Relaxed structures: Na2SiSe3

Biaxial strain was applied to Na2SiSe3 in the (001) plane. Positive strain is tensile. Indices refer to the conventional cell of the ordered crystal (Cmc21). The atoms and the rest of the lattice relaxed, so that the only stress is the imposed one.

Na2SiSe3 (Cmc21), relaxed in HSE06 (VASP):
{"group": "Cmc2_1", "cell": {"a": 13.581, "b": 8.098, "c": 6.08}, "sites": [["Na", "8b", 0.1625, 0.1532, 0.5671], ["Se", "4a", 0, 0.3869, 0.6308], ["Se", "8b", 0.1391, 0.2068, 0.081], ["Si", "4a", 0, 0.342, 0.0105]]}

Na2SiSe3 (Cmc21), -1% biaxial strain in the (001) plane, relaxed in HSE06 (VASP):
{"group": "Cmc2_1", "cell": {"a": 13.449, "b": 8.013, "c": 6.134}, "sites": [["Na", "8b", 0.1625, 0.154, 0.5628], ["Se", "4a", 0, 0.3858, 0.6347], ["Se", "8b", 0.1401, 0.2055, 0.0826], ["Si", "4a", 0, 0.3416, 0.0119]]}

Na2SiSe3 (Cmc21), -1% biaxial strain in the (001) plane, relaxed in PBEsol (GPAW):
{"group": "Cmc2_1", "cell": {"a": 13.392, "b": 8.036, "c": 6.047}, "sites": [["Na", "8b", 0.1626, 0.1517, 0.4302], ["Se", "4a", 0, 0.3842, 0.3755], ["Se", "8b", 0.1414, 0.2046, 0.9174], ["Si", "4a", 0, 0.3405, 0.9918]]}

Na2SiSe3 (Cmc21), -1% biaxial strain in the (001) plane, relaxed in r2SCAN (VASP):
{"group": "Cmc2_1", "cell": {"a": 13.394, "b": 7.995, "c": 6.107}, "sites": [["Na", "8b", 0.162, 0.1535, 0.5672], ["Se", "4a", 0, 0.3849, 0.6294], ["Se", "8b", 0.1409, 0.2046, 0.0824], ["Si", "4a", 0, 0.3403, 0.0089]]}

Na2SiSe3 (Cmc21), -0.5% biaxial strain in the (001) plane, relaxed in HSE06 (VASP):
{"group": "Cmc2_1", "cell": {"a": 13.517, "b": 8.053, "c": 6.102}, "sites": [["Na", "8b", 0.1628, 0.1536, 0.5658], ["Se", "4a", 0, 0.3862, 0.632], ["Se", "8b", 0.1395, 0.2062, 0.0816], ["Si", "4a", 0, 0.3419, 0.0107]]}

Na2SiSe3 (Cmc21), -0.5% biaxial strain in the (001) plane, relaxed in PBEsol (GPAW):
{"group": "Cmc2_1", "cell": {"a": 13.46, "b": 8.077, "c": 6.028}, "sites": [["Na", "8b", 0.1626, 0.152, 0.5708], ["Se", "4a", 0, 0.3849, 0.6236], ["Se", "8b", 0.1409, 0.2049, 0.082], ["Si", "4a", 0, 0.3405, 0.0082]]}

Na2SiSe3 (Cmc21), -0.5% biaxial strain in the (001) plane, relaxed in r2SCAN (VASP):
{"group": "Cmc2_1", "cell": {"a": 13.462, "b": 8.036, "c": 6.089}, "sites": [["Na", "8b", 0.1626, 0.1515, 0.4321], ["Se", "4a", 0, 0.3846, 0.3718], ["Se", "8b", 0.1404, 0.2061, 0.9176], ["Si", "4a", 0, 0.3413, 0.9914]]}

Na2SiSe3 (Cmc21), +0.5% biaxial strain in the (001) plane, relaxed in HSE06 (VASP):
{"group": "Cmc2_1", "cell": {"a": 13.653, "b": 8.134, "c": 6.064}, "sites": [["Na", "8b", 0.1628, 0.1535, 0.4326], ["Se", "4a", 0, 0.3875, 0.3697], ["Se", "8b", 0.1385, 0.2072, 0.9193], ["Si", "4a", 0, 0.3422, 0.9893]]}

Na2SiSe3 (Cmc21), +0.5% biaxial strain in the (001) plane, relaxed in PBEsol (GPAW):
{"group": "Cmc2_1", "cell": {"a": 13.595, "b": 8.158, "c": 5.993}, "sites": [["Na", "8b", 0.1627, 0.1526, 0.4279], ["Se", "4a", 0, 0.3865, 0.3777], ["Se", "8b", 0.1399, 0.2057, 0.9189], ["Si", "4a", 0, 0.3406, 0.9914]]}

Na2SiSe3 (Cmc21), +0.5% biaxial strain in the (001) plane, relaxed in r2SCAN (VASP):
{"group": "Cmc2_1", "cell": {"a": 13.597, "b": 8.116, "c": 6.058}, "sites": [["Na", "8b", 0.1628, 0.1519, 0.5688], ["Se", "4a", 0, 0.386, 0.6273], ["Se", "8b", 0.1394, 0.2068, 0.0816], ["Si", "4a", 0, 0.3415, 0.0091]]}

Na2SiSe3 (Cmc21), +1% biaxial strain in the (001) plane, relaxed in HSE06 (VASP):
{"group": "Cmc2_1", "cell": {"a": 13.721, "b": 8.175, "c": 6.046}, "sites": [["Na", "8b", 0.163, 0.1539, 0.4314], ["Se", "4a", 0, 0.3882, 0.3707], ["Se", "8b", 0.138, 0.2076, 0.9198], ["Si", "4a", 0, 0.3423, 0.9895]]}

Na2SiSe3 (Cmc21), +1% biaxial strain in the (001) plane, relaxed in PBEsol (GPAW):
{"group": "Cmc2_1", "cell": {"a": 13.663, "b": 8.198, "c": 5.977}, "sites": [["Na", "8b", 0.1627, 0.1529, 0.5726], ["Se", "4a", 0, 0.3872, 0.6217], ["Se", "8b", 0.1394, 0.206, 0.0808], ["Si", "4a", 0, 0.3407, 0.0088]]}

Na2SiSe3 (Cmc21), +1% biaxial strain in the (001) plane, relaxed in r2SCAN (VASP):
{"group": "Cmc2_1", "cell": {"a": 13.665, "b": 8.157, "c": 6.044}, "sites": [["Na", "8b", 0.1628, 0.1521, 0.4308], ["Se", "4a", 0, 0.3868, 0.373], ["Se", "8b", 0.1389, 0.2072, 0.9187], ["Si", "4a", 0, 0.3416, 0.9906]]}

Na2SiSe3 (Cmc21), +1% biaxial strain in the (001) plane, other dimensions held, relaxed in HSE06 (VASP):
{"group": "Cmc2_1", "cell": {"a": 13.721, "b": 8.175, "c": 6.085}, "sites": [["Na", "8b", 0.1627, 0.1542, 0.4331], ["Se", "4a", 0, 0.3884, 0.3681], ["Se", "8b", 0.138, 0.2077, 0.9198], ["Si", "4a", 0, 0.3425, 0.9887]]}

Na2SiSe3 (Cmc21), +1% biaxial strain in the (001) plane, other dimensions held, relaxed in PBEsol (GPAW):
{"group": "Cmc2_1", "cell": {"a": 13.663, "b": 8.198, "c": 6.01}, "sites": [["Na", "8b", 0.1625, 0.1532, 0.5717], ["Se", "4a", 0, 0.3874, 0.6237], ["Se", "8b", 0.1394, 0.206, 0.0806], ["Si", "4a", 0, 0.3409, 0.0091]]}

Na2SiSe3 (Cmc21), +1% biaxial strain in the (001) plane, other dimensions held, relaxed in r2SCAN (VASP):
{"group": "Cmc2_1", "cell": {"a": 13.665, "b": 8.157, "c": 6.072}, "sites": [["Na", "8b", 0.1627, 0.1519, 0.4313], ["Se", "4a", 0, 0.3869, 0.3718], ["Se", "8b", 0.1389, 0.2075, 0.9188], ["Si", "4a", 0, 0.3419, 0.9907]]}
